Relaxed structures: R-3m CuCrO2(1-102) on Fm-3m LaP(100)

2 cells of CuCrO2(1-102) on 2 of LaP(100), with [1-10-1] along [001]; the film is strained by +1.9% and +1.5% in the plane and −1.4% along its normal. The learned potential PET-MAD placed the film on the substrate, for up to three pairs of terminations. DFT then relaxed up to 6 Å on each side of the interface, with the rest of the substrate held and the rest of the film rigid, and the same atoms of each slab alone.

The interface (16 Cr, 16 Cu, 16 La, 32 O and 16 P atoms), relaxed in r2SCAN+rVV10:
96
Lattice="4.2778 4.2778 0 -4.2778 4.2778 0 0 0 56" pbc="T T F"
P -0.001 0.009 7.479
La -2.137 2.151 7.53
La 2.141 2.151 7.53
P -0.001 4.287 7.479
P 2.133 2.144 10.441
P 2.133 6.421 10.441
La 0.003 0.008 10.474
La 0.003 4.286 10.474
P 0 0 13.454
La -2.139 2.139 13.454
La 2.139 2.139 13.454
P 0 4.278 13.454
La 0 0 16.479
P -2.139 2.139 16.479
P 2.139 2.139 16.479
La 0 4.278 16.479
P 0 0 19.503
La -2.139 2.139 19.503
La 2.139 2.139 19.503
P 0 4.278 19.503
La 0 0 22.528
P -2.139 2.139 22.528
P 2.139 2.139 22.528
La 0 4.278 22.528
P 4.262 4.265 25.516
La -2.137 6.406 25.517
La -2.117 2.155 25.564
P 0.036 4.31 25.582
La 4.186 4.265 28.421
P -2.225 6.251 28.361
P -1.995 2.183 28.589
La 0.092 4.361 28.692
Cu 1.433 1.903 30.499
O 2.679 3.795 30.663
O 0.35 5.798 30.889
Cr 2.348 5.662 31.133
Cr 0.099 7.709 31.432
Cu -0.932 4.656 31.543
O 0.059 1.165 31.67
O -2.17 3.308 31.754
O 2.102 5.347 33.143
O -0.076 7.485 33.305
Cr -0.249 0.906 33.619
Cr -2.394 2.99 33.661
Cu 0.814 4.126 33.677
Cu -1.31 6.197 33.753
O -0.446 2.831 34.101
O -2.598 4.944 34.114
O 3.701 4.84 35.558
O 1.571 6.963 35.59
Cr -0.774 2.487 36.037
Cu 2.433 3.559 36.038
Cr -2.913 4.626 36.037
Cu 0.294 5.698 36.038
O 1.138 2.312 36.53
O -1.001 4.451 36.53
O -1.119 2.096 37.942
O -3.258 4.235 37.942
Cr 0.795 1.918 38.435
Cr -1.344 4.057 38.435
Cu 1.864 5.128 38.436
Cu -0.275 7.267 38.436
O 0.569 3.882 38.928
O -1.57 6.021 38.928
O 0.45 1.526 40.34
O -1.688 3.665 40.34
Cr 0.226 3.487 40.833
Cu 3.433 4.559 40.834
Cr -1.913 5.626 40.833
Cu 1.294 6.697 40.834
O 2.138 3.312 41.326
O -0.001 5.451 41.326
O -0.119 3.095 42.738
O -2.258 5.234 42.738
Cu -1.415 1.85 43.232
Cr 1.795 2.918 43.231
Cu -3.553 3.989 43.232
Cr -0.344 5.057 43.231
O 1.568 4.881 43.724
O -0.571 7.02 43.724
O 1.482 2.627 45.155
O -0.657 4.766 45.155
Cu 0.212 1.358 45.597
Cu -1.927 3.497 45.597
Cr 1.264 4.554 45.656
Cr -0.875 6.693 45.656
O 3.214 4.367 46.055
O 1.075 6.506 46.055
O 1.018 4.303 47.629
O -1.121 6.442 47.629
Cu -0.293 2.998 47.982
Cr 3.065 4.225 47.966
Cu -2.432 5.137 47.982
Cr 0.926 6.364 47.966
O -1.564 1.736 48.511
O -3.703 3.875 48.511

The strained slab of R-3m CuCrO2(1-102) alone (16 Cr, 16 Cu and 32 O atoms), relaxed in r2SCAN+rVV10:
64
Lattice="4.2778 4.2778 0 -4.2778 4.2778 0 0 0 32" pbc="T T F"
O 2.56 3.712 7.245
O 0.421 5.851 7.245
Cu 1.313 2.463 7.729
Cu -0.826 4.603 7.729
Cr 2.275 5.566 7.697
Cr 0.136 7.705 7.697
O 0.014 1.165 8.034
O -2.124 3.304 8.034
O 2.082 5.374 9.588
O -0.057 7.513 9.588
Cr -0.248 0.905 9.997
Cr -2.387 3.044 9.997
Cu 0.803 4.096 10.003
Cu -1.335 6.235 10.003
O -0.459 2.835 10.47
O -2.598 4.973 10.47
O -0.568 0.588 11.929
O -2.707 2.727 11.929
Cr -0.769 2.522 12.405
Cu 2.439 3.594 12.405
Cr -2.907 4.661 12.405
Cu 0.3 5.733 12.405
O 1.144 2.347 12.898
O -0.995 4.486 12.898
O -1.113 2.131 14.31
O -3.252 4.27 14.31
Cr 0.801 1.953 14.803
Cr -1.338 4.092 14.803
Cu 1.869 5.163 14.803
Cu -0.27 7.302 14.803
O 0.574 3.917 15.296
O -1.565 6.056 15.296
O 0.456 1.561 16.708
O -1.683 3.7 16.708
Cr 0.231 3.522 17.201
Cu 3.439 4.594 17.201
Cr -1.908 5.661 17.201
Cu 1.3 6.733 17.201
O 2.144 3.347 17.694
O 0.005 5.486 17.694
O -0.113 3.131 19.105
O -2.252 5.269 19.105
Cu -1.409 1.885 19.599
Cr 1.8 2.953 19.599
Cu -3.548 4.024 19.599
Cr -0.338 5.092 19.599
O 1.574 4.917 20.092
O -0.565 7.055 20.092
O 1.487 2.663 21.523
O -0.652 4.801 21.523
Cu 0.218 1.393 21.964
Cu -1.921 3.531 21.964
Cr 1.27 4.589 22.023
Cr -0.869 6.728 22.023
O 3.22 4.402 22.423
O 1.081 6.541 22.423
O 1.023 4.338 23.997
O -1.116 6.477 23.997
Cu -0.287 3.033 24.35
Cr 3.07 4.26 24.334
Cu -2.426 5.172 24.35
Cr 0.931 6.399 24.334
O -1.558 1.771 24.879
O -3.697 3.91 24.879
